Relaxed point defects in ZnP2 (C2/c)

Each is one defect in a periodic cell, named by the atoms that it adds and removes. Nearby atoms may have rearranged, and its site needn't be the most stable one. Unless it was free, the lattice is the bulk crystal's, which may come from another functional.

One Zn vacancy (P32Zn15, charge -2), relaxed in r2SCAN+rVV10:
47
Lattice="-2.6618 5.2904 -8.0535 -2.6618 -5.2904 -8.0535 -10.5827 0 -0.0071" pbc="T T T"
P -5.966 0.603 -14.078
P -11.252 0.674 -14.108
P -4.659 -0.708 -12.907
P -12.53 1.965 -12.871
Zn -7.272 2.047 -12.655
Zn -9.929 -0.636 -12.624
Zn -5.935 -1.996 -11.459
Zn -13.928 0.644 -11.542
P -11.342 -2.014 -11.345
P -8.596 0.714 -11.27
P -4.736 2.029 -10.166
P -10.015 -3.301 -10.137
P -12.588 -0.707 -10.073
P -7.3 -0.597 -10.075
P -4.557 -3.32 -10.031
P -9.88 1.986 -10.003
P -11.294 -4.599 -8.894
P -5.972 0.701 -8.9
P -3.274 -2 -8.8
P -8.559 3.297 -8.825
Zn -8.671 -1.961 -8.671
Zn -3.36 3.322 -8.687
Zn -5.945 -4.651 -8.621
Zn -11.252 0.62 -8.568
Zn -4.619 -0.58 -7.493
Zn -9.956 4.652 -7.536
Zn -12.494 -3.276 -7.395
Zn -7.248 1.972 -7.441
P -7.328 -3.296 -7.313
P -12.667 1.984 -7.302
P -9.942 -0.721 -7.193
P -4.628 4.615 -7.226
P -6.021 -1.984 -6.107
P -11.317 3.281 -6.118
P -8.606 0.597 -6.037
P -3.28 0.679 -5.968
P -5.91 3.315 -5.982
P -11.203 -1.962 -5.873
P -7.294 -0.698 -4.849
P -4.592 1.993 -4.816
Zn -10.054 1.889 -4.604
Zn -5.951 0.634 -3.486
Zn -8.586 -1.984 -3.412
P -3.232 -1.855 -3.354
P -11.384 0.555 -3.278
P -4.598 -0.722 -2.051
P -9.964 -0.58 -2.053

One P vacancy (P31Zn16, charge +1), loosely relaxed in r2SCAN+rVV10:
47
Lattice="-2.6618 5.2904 -8.0535 -2.6618 -5.2904 -8.0535 -10.5827 0 -0.0071" pbc="T T T"
P -6.865 -0.289 -14.581
P -11.275 0.618 -14.094
P -4.977 -0.507 -13.304
Zn -7.445 1.849 -12.799
P -12.542 1.911 -12.833
Zn -9.937 -0.715 -12.602
Zn -14.06 0.631 -11.564
Zn -5.851 -1.874 -11.531
P -11.36 -2.029 -11.334
P -8.628 0.633 -11.239
P -10.024 -3.332 -10.152
P -12.647 -0.741 -10.096
P -7.274 -0.617 -10.07
P -4.732 2.042 -10.095
P -4.567 -3.286 -10.026
P -9.856 1.973 -9.995
P -11.258 -4.677 -8.926
P -5.973 0.684 -8.874
P -3.29 -2.026 -8.773
P -8.519 3.259 -8.808
Zn -8.628 -2.03 -8.7
Zn -5.848 -4.717 -8.625
Zn -11.279 0.623 -8.623
Zn -3.516 3.551 -8.519
Zn -12.287 -3.167 -7.562
Zn -4.676 -0.641 -7.499
Zn -9.949 4.584 -7.533
P -12.714 2.03 -7.357
Zn -7.155 2.004 -7.403
P -7.32 -3.406 -7.318
P -9.881 -0.697 -7.241
P -11.435 3.328 -6.154
P -6.063 -2.028 -6.132
P -3.326 0.698 -6.051
P -8.593 0.625 -6.043
P -11.13 -1.982 -5.942
P -5.735 3.368 -5.935
P -7.333 -0.735 -4.846
P -4.548 1.983 -4.75
Zn -10.031 1.995 -4.696
Zn -2.005 -0.647 -4.577
Zn -5.964 0.599 -3.506
P -3.383 -2.093 -3.363
Zn -8.595 -2.025 -3.378
P -11.259 0.698 -3.244
P -4.594 -0.781 -2.063
P -9.993 -0.611 -2.029

One P vacancy (P31Zn16, charge -1), loosely relaxed in r2SCAN+rVV10:
47
Lattice="-2.6618 5.2904 -8.0535 -2.6618 -5.2904 -8.0535 -10.5827 0 -0.0071" pbc="T T T"
P -5.995 0.629 -14.055
P -11.29 0.692 -14.068
P -4.693 -0.657 -12.862
P -12.604 1.976 -12.811
Zn -9.899 -0.688 -12.677
Zn -7.339 1.999 -12.633
Zn -14.041 0.704 -11.412
P -11.322 -1.988 -11.324
Zn -6.018 -1.839 -11.342
P -8.588 0.632 -11.245
P -10.018 -3.3 -10.128
P -12.597 -0.681 -10.072
P -4.622 -3.275 -10.017
P -9.879 1.966 -10.048
P -4.81 2.045 -9.901
P -7.33 -0.499 -9.83
P -11.256 -4.62 -8.877
P -3.327 -1.946 -8.808
P -8.442 3.131 -8.826
Zn -8.715 -1.978 -8.695
Zn -3.358 3.392 -8.685
Zn -5.978 -4.67 -8.587
Zn -11.25 0.647 -8.578
Zn -6.731 1.461 -8.367
Zn -9.88 4.575 -7.524
Zn -12.554 -3.31 -7.43
Zn -4.672 -0.608 -7.432
P -7.39 -3.303 -7.304
P -12.642 2.044 -7.296
P -9.947 -0.696 -7.21
P -4.633 4.624 -7.201
P -8.521 0.628 -6.177
P -6.068 -2.002 -6.1
P -5.923 3.2 -6.102
P -11.329 3.322 -6.07
P -11.223 -1.969 -5.953
P -3.344 0.778 -5.998
P -7.324 -0.682 -4.881
Zn -9.919 1.957 -4.707
P -4.613 2.068 -4.749
Zn -1.989 -0.599 -4.525
Zn -5.989 0.638 -3.507
Zn -8.581 -1.972 -3.427
P -3.331 -1.968 -3.226
P -11.217 0.741 -3.202
P -4.658 -0.702 -2.029
P -9.926 -0.585 -2.023

One P vacancy (P31Zn16, charge -3), loosely relaxed in r2SCAN+rVV10:
47
Lattice="-2.6618 5.2904 -8.0535 -2.6618 -5.2904 -8.0535 -10.5827 0 -0.0071" pbc="T T T"
P -11.297 0.688 -14.106
P -5.971 0.641 -14.035
P -4.672 -0.673 -12.859
P -12.581 1.956 -12.819
Zn -9.953 -0.688 -12.661
Zn -7.374 2.011 -12.65
Zn -6.016 -1.883 -11.367
Zn -14.023 0.711 -11.422
P -11.362 -1.974 -11.283
P -8.677 0.656 -11.313
P -10.026 -3.297 -10.119
P -4.83 2.099 -10.063
P -4.611 -3.251 -9.952
P -12.634 -0.665 -10.021
P -7.405 -0.524 -10.002
P -9.85 1.983 -10.009
P -11.226 -4.648 -8.853
P -8.311 3.011 -8.775
Zn -8.706 -1.943 -8.704
P -3.362 -1.899 -8.709
Zn -3.43 3.373 -8.689
Zn -5.977 -4.671 -8.564
Zn -11.242 0.655 -8.561
Zn -6.419 1.126 -8.528
Zn -9.818 4.504 -7.554
Zn -4.853 -0.369 -7.472
Zn -12.549 -3.313 -7.43
P -7.375 -3.271 -7.303
P -12.664 2.044 -7.306
P -9.945 -0.687 -7.17
P -4.645 4.629 -7.147
P -6.046 -1.999 -6.092
P -8.569 0.646 -6.124
P -11.33 3.313 -6.092
P -3.284 0.747 -5.99
P -5.934 3.249 -6.034
P -11.226 -1.981 -5.938
P -7.335 -0.681 -4.867
P -4.594 2.048 -4.752
Zn -9.942 1.953 -4.673
Zn -1.965 -0.537 -4.542
Zn -5.987 0.642 -3.498
Zn -8.572 -1.978 -3.406
P -3.366 -1.886 -3.33
P -11.22 0.754 -3.147
P -4.664 -0.721 -2.002
P -9.938 -0.589 -1.988

One P vacancy (P31Zn16, charge -2, atomic moments summing to 0.5 μB), loosely relaxed in r2SCAN+rVV10:
47
Lattice="-2.6618 5.2904 -8.0535 -2.6618 -5.2904 -8.0535 -10.5827 0 -0.0071" pbc="T T T"
P -11.294 0.689 -14.09
P -5.984 0.632 -14.045
P -4.679 -0.665 -12.863
P -12.589 1.966 -12.814
Zn -9.929 -0.689 -12.668
Zn -7.353 2.006 -12.642
Zn -6.011 -1.861 -11.354
Zn -14.024 0.704 -11.421
P -11.342 -1.986 -11.303
P -8.631 0.641 -11.279
P -10.02 -3.3 -10.125
P -4.611 -3.261 -9.983
P -12.615 -0.675 -10.045
P -9.864 1.971 -10.025
P -4.807 2.061 -9.981
P -7.36 -0.513 -9.918
P -11.248 -4.625 -8.865
P -8.371 3.061 -8.794
Zn -8.705 -1.965 -8.702
P -3.365 -1.899 -8.748
Zn -3.389 3.385 -8.69
Zn -5.976 -4.67 -8.578
Zn -11.245 0.647 -8.567
Zn -6.575 1.296 -8.399
Zn -4.838 -0.42 -7.494
Zn -9.856 4.543 -7.54
Zn -12.567 -3.303 -7.43
P -7.378 -3.289 -7.302
P -12.652 2.043 -7.301
P -9.942 -0.697 -7.192
P -4.637 4.627 -7.177
P -8.54 0.63 -6.155
P -6.052 -2 -6.098
P -5.925 3.223 -6.069
P -11.327 3.313 -6.08
P -3.317 0.762 -5.996
P -11.221 -1.981 -5.949
P -7.326 -0.686 -4.874
Zn -9.923 1.95 -4.695
P -4.601 2.059 -4.749
Zn -1.981 -0.58 -4.537
Zn -5.984 0.635 -3.502
Zn -8.573 -1.975 -3.414
P -3.339 -1.938 -3.269
P -11.221 0.747 -3.181
P -4.656 -0.72 -2.011
P -9.931 -0.582 -2.008

One interstitial Zn atom (P32Zn17, charge -2), loosely relaxed in r2SCAN+rVV10:
49
Lattice="-2.6618 5.2904 -8.0535 -2.6618 -5.2904 -8.0535 -10.5827 0 -0.0071" pbc="T T T"
P -11.3 0.756 -14.157
P -6.022 0.646 -14.095
P -4.721 -0.675 -12.894
P -12.546 1.981 -12.882
Zn -7.415 1.99 -12.733
Zn -10.118 -0.452 -12.592
Zn -13.982 0.68 -11.566
Zn -6.077 -1.913 -11.472
P -11.37 -1.961 -11.351
P -8.673 0.729 -11.307
P -4.649 -3.318 -10.133
P -10.051 -3.249 -10.12
P -12.667 -0.692 -10.12
P -7.338 -0.453 -10.066
P -9.887 2.027 -10.073
P -4.716 2.095 -10.117
P -11.288 -4.57 -8.86
P -3.322 -2.084 -8.91
P -8.595 3.313 -8.846
Zn -5.995 -4.613 -8.657
Zn -8.656 -1.884 -8.738
Zn -11.21 0.597 -8.707
P -5.822 0.842 -8.689
Zn -3.441 3.365 -8.611
Zn -4.67 -0.824 -7.6
Zn -9.95 4.678 -7.524
Zn -12.566 -3.292 -7.433
P -7.375 -3.238 -7.369
P -12.47 2.038 -7.37
Zn -7.277 2.09 -7.383
P -9.944 -0.688 -7.241
P -4.739 4.689 -7.194
Zn -4.266 1.551 -6.872
P -2.508 0.055 -6.578
P -6.06 -1.985 -6.116
P -8.636 0.615 -6.07
P -11.299 3.359 -6.056
P -11.199 -2.002 -5.972
P -6.131 3.564 -5.896
P -7.335 -0.678 -4.874
P -4.845 2.196 -4.787
Zn -9.983 1.969 -4.661
Zn -1.939 -0.694 -4.491
Zn -6.047 0.701 -3.52
Zn -8.602 -1.973 -3.429
P -3.448 -1.969 -3.322
P -11.235 0.665 -3.226
P -4.691 -0.658 -2.069
P -9.936 -0.584 -1.98

One interstitial Zn atom (P32Zn17, charge -4), loosely relaxed in r2SCAN+rVV10:
49
Lattice="-2.6618 5.2904 -8.0535 -2.6618 -5.2904 -8.0535 -10.5827 0 -0.0071" pbc="T T T"
P -5.987 0.635 -14.166
P -11.328 0.736 -14.12
P -4.746 -0.71 -12.961
P -12.625 2.019 -12.936
Zn -7.295 1.991 -12.668
Zn -10.077 -0.585 -12.559
Zn -13.989 0.608 -11.643
Zn -6.058 -1.947 -11.493
P -8.637 0.652 -11.347
P -11.283 -2.012 -11.222
P -5.986 3.196 -11.193
P -9.838 -3.389 -10.172
P -9.951 1.959 -10.167
P -4.571 -3.232 -10.115
P -12.699 -0.609 -10.135
P -7.328 -0.552 -10.112
P -4.469 1.962 -10.116
P -11.164 -4.572 -8.889
P -3.282 -1.979 -8.88
P -8.707 3.264 -8.931
Zn -6.083 -4.555 -8.803
Zn -8.61 -1.956 -8.777
Zn -11.288 0.648 -8.687
Zn -3.292 3.294 -8.614
P -5.494 1.01 -8.453
Zn -7.434 1.906 -7.65
Zn -12.532 -3.3 -7.527
Zn -9.945 4.625 -7.508
Zn -4.499 -0.73 -7.382
P -4.704 4.779 -7.393
P -7.364 -3.277 -7.33
P -9.968 -0.716 -7.322
P -12.572 1.918 -7.231
Zn -5.091 2.407 -6.646
P -6.634 4.085 -6.567
P -6.019 -2.035 -6.094
P -8.656 0.582 -6.12
P -11.294 3.286 -6.06
P -11.241 -1.972 -6.031
P -3.013 0.46 -5.888
P -7.353 -0.723 -4.927
P -4.353 1.677 -4.686
Zn -9.89 2.009 -4.618
Zn -1.843 -0.82 -4.378
Zn -6.011 0.545 -3.58
Zn -8.652 -1.975 -3.47
P -11.167 0.677 -3.187
P -4.795 -0.689 -2.082
P -9.861 -0.563 -1.947

One interstitial Zn atom (P32Zn17, charge -1, atomic moments summing to 0.4 μB), relaxed in r2SCAN+rVV10:
49
Lattice="-2.6618 5.2904 -8.0535 -2.6618 -5.2904 -8.0535 -10.5827 0 -0.0071" pbc="T T T"
P -6.009 0.638 -14.11
P -11.305 0.747 -14.122
P -4.712 -0.677 -12.916
P -12.543 1.998 -12.865
Zn -7.368 2 -12.736
Zn -10.082 -0.449 -12.567
Zn -13.966 0.665 -11.579
Zn -6.03 -1.924 -11.487
P -11.359 -1.959 -11.348
P -8.622 0.747 -11.284
P -10.066 -3.261 -10.111
P -4.636 -3.316 -10.131
P -12.651 -0.686 -10.121
P -7.32 -0.505 -10.054
P -9.86 2.042 -10.063
P -4.738 2.053 -10.135
P -11.317 -4.563 -8.857
P -3.331 -2.059 -8.914
P -5.937 0.79 -8.778
P -8.591 3.344 -8.839
Zn -8.677 -1.915 -8.702
Zn -11.194 0.613 -8.719
Zn -5.987 -4.6 -8.649
Zn -3.45 3.35 -8.634
Zn -4.712 -0.805 -7.625
Zn -9.962 4.696 -7.523
Zn -12.578 -3.267 -7.437
P -12.499 2.034 -7.4
Zn -7.288 2.092 -7.389
P -7.373 -3.254 -7.334
P -9.946 -0.676 -7.234
P -4.728 4.677 -7.208
Zn -4.283 1.501 -6.769
P -2.521 0.03 -6.631
P -6.063 -1.979 -6.109
P -8.627 0.619 -6.064
P -11.319 3.343 -6.092
P -11.192 -2.002 -5.969
P -6.132 3.569 -5.91
P -7.33 -0.671 -4.868
Zn -9.975 1.984 -4.67
P -4.879 2.227 -4.74
Zn -1.937 -0.674 -4.519
Zn -6.056 0.697 -3.498
Zn -8.592 -1.962 -3.419
P -3.414 -1.953 -3.305
P -11.23 0.679 -3.243
P -4.673 -0.646 -2.058
P -9.955 -0.586 -1.992

One interstitial Zn atom (P32Zn17, charge -3, atomic moments summing to 0.4 μB), loosely relaxed in r2SCAN+rVV10:
49
Lattice="-2.6618 5.2904 -8.0535 -2.6618 -5.2904 -8.0535 -10.5827 0 -0.0071" pbc="T T T"
P -5.967 0.626 -14.127
P -11.335 0.744 -14.12
P -4.707 -0.711 -12.935
P -12.615 2.02 -12.918
Zn -7.352 1.961 -12.707
Zn -10.072 -0.569 -12.583
Zn -13.96 0.619 -11.592
Zn -6.035 -1.946 -11.488
P -11.305 -2.019 -11.297
P -8.639 0.634 -11.342
P -9.904 -3.343 -10.18
P -9.94 1.95 -10.158
P -4.571 -3.242 -10.1
P -12.641 -0.673 -10.119
P -7.33 -0.566 -10.11
P -4.551 2.028 -10.131
P -11.186 -4.573 -8.888
P -3.268 -2.013 -8.86
P -8.683 3.241 -8.923
Zn -6.057 -4.562 -8.775
Zn -8.639 -1.939 -8.772
Zn -11.262 0.642 -8.672
Zn -3.32 3.319 -8.617
P -5.527 1.012 -8.478
Zn -7.439 1.893 -7.6
Zn -12.526 -3.319 -7.486
Zn -9.93 4.635 -7.526
Zn -4.496 -0.712 -7.41
P -4.684 4.788 -7.352
P -7.383 -3.272 -7.345
P -9.96 -0.71 -7.288
P -12.586 1.927 -7.258
Zn -5.083 2.416 -6.667
P -6.635 4.093 -6.578
P -6.027 -2.024 -6.125
P -8.644 0.571 -6.084
P -11.295 3.29 -6.089
P -11.233 -1.979 -6.015
P -3.023 0.48 -5.907
P -7.326 -0.726 -4.903
P -4.353 1.704 -4.697
Zn -9.945 1.975 -4.643
Zn -1.839 -0.792 -4.414
Zn -5.979 0.563 -3.55
Zn -8.635 -1.981 -3.463
P -3.363 -2.079 -3.23
P -11.182 0.668 -3.177
P -4.726 -0.733 -2.076
P -9.861 -0.574 -1.953

One interstitial P atom (P33Zn16, charge +1), loosely relaxed in r2SCAN+rVV10:
49
Lattice="-2.6618 5.2904 -8.0535 -2.6618 -5.2904 -8.0535 -10.5827 0 -0.0071" pbc="T T T"
P -11.24 0.716 -14.094
P -5.989 0.66 -14.069
P -4.699 -0.621 -12.854
P -12.45 1.96 -12.798
Zn -7.353 2.048 -12.713
Zn -10.001 -0.52 -12.583
Zn -13.926 0.685 -11.527
Zn -5.927 -1.934 -11.43
P -11.332 -1.949 -11.324
P -8.644 0.78 -11.289
P -10.024 -3.245 -10.115
P -12.635 -0.688 -10.086
P -7.384 -0.554 -10.134
P -4.768 2.013 -10.141
P -4.58 -3.292 -10.024
P -9.852 2.061 -9.994
P -6.108 0.731 -8.944
P -11.265 -4.536 -8.843
P -3.294 -2.003 -8.796
P -8.562 3.365 -8.79
Zn -8.677 -1.919 -8.677
Zn -11.166 0.559 -8.714
Zn -3.464 3.373 -8.696
Zn -5.955 -4.604 -8.597
Zn -4.912 -0.779 -7.733
Zn -9.938 4.728 -7.499
Zn -12.527 -3.273 -7.386
Zn -7.27 2.04 -7.406
P -7.352 -3.251 -7.309
P -12.509 2.067 -7.272
P -9.924 -0.677 -7.177
P -4.653 4.668 -7.186
P -4.045 1.333 -6.581
P -2.332 0.072 -6.477
P -6.07 -1.951 -6.079
P -8.615 0.644 -6.025
P -11.31 3.414 -6.022
P -11.096 -2.069 -5.897
P -6.028 3.482 -5.937
P -7.322 -0.649 -4.835
P -4.73 2.171 -4.75
Zn -9.96 2.004 -4.634
Zn -1.769 -0.753 -4.381
Zn -6.014 0.674 -3.471
Zn -8.552 -1.938 -3.368
P -3.386 -1.936 -3.267
P -11.175 0.721 -3.157
P -9.898 -0.567 -1.959
P -4.644 -0.631 -2.014

One interstitial P atom (P33Zn16, charge +3), relaxed in r2SCAN+rVV10:
49
Lattice="-2.6618 5.2904 -8.0535 -2.6618 -5.2904 -8.0535 -10.5827 0 -0.0071" pbc="T T T"
P -5.942 0.602 -14.091
P -11.313 0.688 -14.105
P -4.685 -0.748 -12.935
P -12.514 2.01 -12.841
Zn -7.322 1.91 -12.707
Zn -9.984 -0.577 -12.611
Zn -13.933 0.609 -11.572
P -11.347 -1.988 -11.381
Zn -5.862 -1.911 -11.328
P -8.624 0.702 -11.267
P -4.706 2.014 -10.218
P -10.062 -3.244 -10.137
P -12.591 -0.707 -10.099
P -7.335 -0.585 -10.078
P -4.566 -3.304 -9.959
P -9.839 1.985 -9.977
P -5.965 0.718 -8.972
P -11.278 -4.576 -8.908
P -3.224 -2.015 -8.784
P -8.568 3.303 -8.771
Zn -3.379 3.334 -8.752
Zn -8.68 -1.95 -8.699
Zn -11.251 0.612 -8.651
Zn -5.944 -4.665 -8.599
Zn -4.629 -0.644 -7.579
Zn -9.975 4.696 -7.535
P -7.416 -3.358 -7.369
Zn -12.506 -3.338 -7.399
Zn -7.231 1.994 -7.448
P -12.578 2.055 -7.403
P -9.995 -0.735 -7.253
P -4.575 4.637 -7.261
P -11.305 3.324 -6.153
P -6.086 -2.169 -6.14
P -8.755 0.552 -6.053
P -3.133 0.757 -6.096
P -11.199 -2.017 -5.958
P -5.847 3.457 -5.974
P -5.918 0.622 -5.875
P -7.338 -0.765 -4.884
P -4.532 2.008 -4.816
Zn -10.042 2.007 -4.665
Zn -1.934 -0.643 -4.551
Zn -8.602 -2.032 -3.273
P -3.38 -1.987 -3.338
Zn -5.995 0.607 -3.222
P -11.254 0.725 -3.202
P -4.581 -0.749 -1.984
P -9.936 -0.556 -2.037

One interstitial P atom (P33Zn16, charge -1), loosely relaxed in r2SCAN+rVV10:
49
Lattice="-2.6618 5.2904 -8.0535 -2.6618 -5.2904 -8.0535 -10.5827 0 -0.0071" pbc="T T T"
P -11.319 0.605 -14.093
P -6.028 0.606 -14.093
P -4.714 -0.683 -12.907
P -12.52 1.917 -12.846
Zn -7.373 2.026 -12.76
Zn -9.995 -0.603 -12.606
Zn -5.966 -1.989 -11.472
Zn -13.992 0.653 -11.54
P -11.4 -1.946 -11.311
P -8.622 0.725 -11.332
P -10.146 -3.272 -10.082
P -12.652 -0.644 -10.065
P -7.379 -0.596 -10.118
P -9.845 2.021 -10.077
P -4.797 2.003 -10.138
P -4.609 -3.273 -10.001
P -6.129 0.735 -8.936
P -11.372 -4.561 -8.807
P -3.361 -1.923 -8.76
P -8.597 3.338 -8.836
Zn -8.732 -1.975 -8.683
Zn -11.179 0.68 -8.695
Zn -3.448 3.295 -8.662
Zn -5.995 -4.644 -8.618
Zn -4.993 -0.705 -7.623
Zn -9.987 4.695 -7.545
Zn -12.623 -3.251 -7.384
Zn -7.329 2.011 -7.422
P -12.49 2.114 -7.397
P -7.472 -3.378 -7.319
P -9.961 -0.686 -7.221
P -4.685 4.62 -7.234
P -2.372 0.263 -6.5
P -6.188 -2.089 -6.159
P -11.307 3.389 -6.099
P -8.659 0.607 -6.038
P -6.019 3.394 -5.986
P -11.14 -2.058 -5.94
P -4.323 0.272 -5.585
P -7.363 -0.709 -4.878
Zn -10.005 2.007 -4.663
P -4.83 2.117 -4.698
Zn -1.754 -0.705 -4.448
Zn -8.606 -1.981 -3.411
Zn -6.145 0.669 -3.416
P -3.384 -1.931 -3.33
P -11.208 0.746 -3.15
P -4.677 -0.652 -2.051
P -9.964 -0.59 -1.972

One interstitial P atom (P33Zn16, charge -3, atomic moments summing to 0.8 μB), relaxed in r2SCAN+rVV10:
49
Lattice="-2.6618 5.2904 -8.0535 -2.6618 -5.2904 -8.0535 -10.5827 0 -0.0071" pbc="T T T"
P -6.068 0.586 -14.142
P -11.281 0.796 -14.12
P -4.609 -0.701 -13.022
P -12.589 2.008 -12.878
Zn -7.284 2.01 -12.727
Zn -10.127 -0.491 -12.574
Zn -5.705 -2.428 -11.983
Zn -14 0.626 -11.583
P -8.636 0.744 -11.361
P -11.34 -1.913 -11.211
P -7.385 -0.654 -10.272
P -10.014 -3.291 -10.078
P -4.567 -3.334 -10.072
P -4.729 1.887 -10.113
P -9.877 2.047 -10.136
P -12.694 -0.581 -10.049
P -6.154 0.602 -9.018
P -8.575 3.382 -8.947
P -11.283 -4.557 -8.817
P -3.352 -1.957 -8.813
Zn -5.999 -4.626 -8.678
Zn -8.629 -1.943 -8.717
Zn -11.163 0.684 -8.698
Zn -3.611 2.853 -8.225
Zn -4.944 -0.797 -7.635
Zn -7.348 1.989 -7.553
Zn -9.803 4.803 -7.592
Zn -12.637 -3.303 -7.443
P -7.324 -3.263 -7.313
P -9.951 -0.693 -7.282
P -12.137 2.197 -7.278
P -4.764 4.607 -7.262
P -4.289 1.114 -6.547
P -6.037 -2.05 -6.064
P -8.684 0.645 -6.09
P -10.943 3.511 -6.056
P -6.275 3.543 -6.05
P -11.209 -2.006 -6.028
P -2.391 1.083 -5.62
P -7.379 -0.706 -4.926
P -5.109 2.175 -4.858
Zn -9.903 2.013 -4.572
Zn -1.769 -0.788 -4.45
Zn -6.191 0.65 -3.505
Zn -8.649 -1.915 -3.416
P -3.348 -1.961 -3.263
P -11.099 0.626 -3.109
P -4.698 -0.573 -2.17
P -9.913 -0.652 -1.83

One interstitial P atom (P33Zn16, charge -2, atomic moments summing to 0.4 μB), loosely relaxed in r2SCAN+rVV10:
49
Lattice="-2.6618 5.2904 -8.0535 -2.6618 -5.2904 -8.0535 -10.5827 0 -0.0071" pbc="T T T"
P -6.024 0.58 -14.136
P -11.278 0.791 -14.13
P -4.659 -0.682 -12.963
P -12.588 2.003 -12.888
Zn -7.298 2.019 -12.741
Zn -10.123 -0.498 -12.59
Zn -5.756 -2.431 -11.959
Zn -13.993 0.657 -11.562
P -8.643 0.746 -11.378
P -11.329 -1.924 -11.225
P -7.391 -0.644 -10.285
P -10.005 -3.282 -10.092
P -4.567 -3.335 -10.075
P -4.737 1.924 -10.115
P -9.884 2.034 -10.138
P -12.693 -0.599 -10.037
P -6.157 0.616 -9.037
P -8.6 3.362 -8.935
P -11.28 -4.541 -8.834
P -3.369 -1.963 -8.816
Zn -5.971 -4.633 -8.665
Zn -8.621 -1.944 -8.733
Zn -11.149 0.658 -8.688
Zn -3.567 2.851 -8.246
Zn -4.952 -0.783 -7.654
Zn -7.339 1.986 -7.555
Zn -9.815 4.815 -7.602
Zn -12.621 -3.29 -7.456
P -7.329 -3.27 -7.328
P -9.929 -0.713 -7.273
P -4.718 4.593 -7.258
P -12.119 2.172 -7.249
P -4.282 1.118 -6.573
P -6.077 -2.015 -6.081
P -8.653 0.619 -6.08
P -6.259 3.546 -6.059
P -11.008 3.572 -6.052
P -11.208 -2.008 -6.025
P -2.404 1.076 -5.606
P -7.395 -0.707 -4.88
P -5.119 2.157 -4.879
Zn -9.909 2.024 -4.589
Zn -1.762 -0.79 -4.449
Zn -6.16 0.644 -3.484
Zn -8.679 -1.934 -3.396
P -3.348 -1.969 -3.274
P -11.1 0.635 -3.12
P -4.685 -0.609 -2.125
P -9.919 -0.637 -1.834

Zn in place of one P atom (P31Zn17, charge +1), relaxed in r2SCAN+rVV10:
48
Lattice="-2.6618 5.2904 -8.0535 -2.6618 -5.2904 -8.0535 -10.5827 0 -0.0071" pbc="T T T"
P -5.99 0.63 -14.086
P -11.29 0.702 -14.132
P -4.691 -0.67 -12.908
P -12.56 1.994 -12.885
Zn -9.976 -0.627 -12.671
Zn -7.336 1.983 -12.691
Zn -13.932 0.669 -11.571
Zn -5.961 -1.94 -11.447
P -11.333 -1.975 -11.339
P -8.612 0.666 -11.286
P -10.033 -3.295 -10.154
P -4.565 2.207 -10.177
P -12.606 -0.67 -10.104
P -4.623 -3.291 -10.025
P -7.463 -0.716 -10.045
P -9.895 1.957 -10.046
Zn -5.982 0.762 -9.247
P -11.292 -4.567 -8.907
P -8.522 3.208 -8.865
P -3.346 -1.93 -8.848
Zn -8.762 -2.027 -8.663
Zn -3.31 3.452 -8.68
Zn -5.981 -4.663 -8.615
Zn -11.269 0.638 -8.605
Zn -9.953 4.638 -7.552
Zn -12.583 -3.278 -7.453
Zn -4.638 -0.672 -7.387
P -7.369 -3.302 -7.339
P -12.642 2.05 -7.348
Zn -7.298 1.981 -7.325
P -9.963 -0.69 -7.231
P -4.635 4.639 -7.234
P -6.078 -2.011 -6.11
P -3.34 0.787 -6.064
P -11.333 3.319 -6.111
P -11.228 -1.969 -5.985
P -8.631 0.567 -6.03
P -5.879 3.317 -5.996
P -7.312 -0.714 -4.846
P -4.613 2.02 -4.776
Zn -9.996 2.003 -4.666
Zn -1.987 -0.564 -4.591
Zn -5.993 0.633 -3.496
Zn -8.595 -1.986 -3.419
P -3.354 -1.935 -3.318
P -11.245 0.734 -3.215
P -4.644 -0.711 -2.045
P -9.914 -0.552 -2.049

Zn in place of one P atom (P31Zn17, charge -3), relaxed in r2SCAN+rVV10:
48
Lattice="-2.6618 5.2904 -8.0535 -2.6618 -5.2904 -8.0535 -10.5827 0 -0.0071" pbc="T T T"
P -5.989 0.572 -14.066
P -11.294 0.685 -14.093
P -4.668 -0.73 -12.892
P -12.57 1.97 -12.849
Zn -7.336 1.982 -12.688
Zn -10.01 -0.6 -12.599
Zn -6.006 -1.992 -11.458
Zn -13.962 0.626 -11.511
P -11.349 -2.008 -11.297
P -8.642 0.7 -11.277
P -4.598 -3.356 -10.081
P -10.036 -3.32 -10.098
P -12.62 -0.725 -10.036
P -7.319 -0.577 -10.047
P -4.734 1.932 -10.023
P -9.884 1.981 -10.016
P -11.285 -4.621 -8.846
P -3.333 -2.069 -8.825
P -5.98 0.598 -8.77
P -8.556 3.264 -8.792
Zn -8.661 -1.979 -8.668
Zn -3.324 3.298 -8.654
Zn -5.951 -4.666 -8.603
Zn -11.257 0.655 -8.566
Zn -4.602 -0.71 -7.49
Zn -9.933 4.663 -7.501
Zn -12.569 -3.339 -7.423
Zn -7.227 1.951 -7.386
P -7.333 -3.302 -7.278
P -12.589 2.016 -7.307
P -9.944 -0.716 -7.201
P -4.659 4.575 -7.205
P -5.998 -1.993 -6.11
P -11.29 3.332 -6.135
P -11.241 -2.011 -5.956
P -8.621 0.576 -6.01
Zn -3.365 0.671 -6.006
P -5.988 3.359 -5.918
P -7.285 -0.723 -4.847
Zn -10.02 1.977 -4.653
P -4.708 2.053 -4.739
Zn -2.049 -0.713 -4.576
Zn -5.988 0.655 -3.477
Zn -8.591 -1.985 -3.408
P -11.279 0.61 -3.293
P -3.322 -2.046 -3.232
P -4.635 -0.731 -2.025
P -9.948 -0.58 -2.042
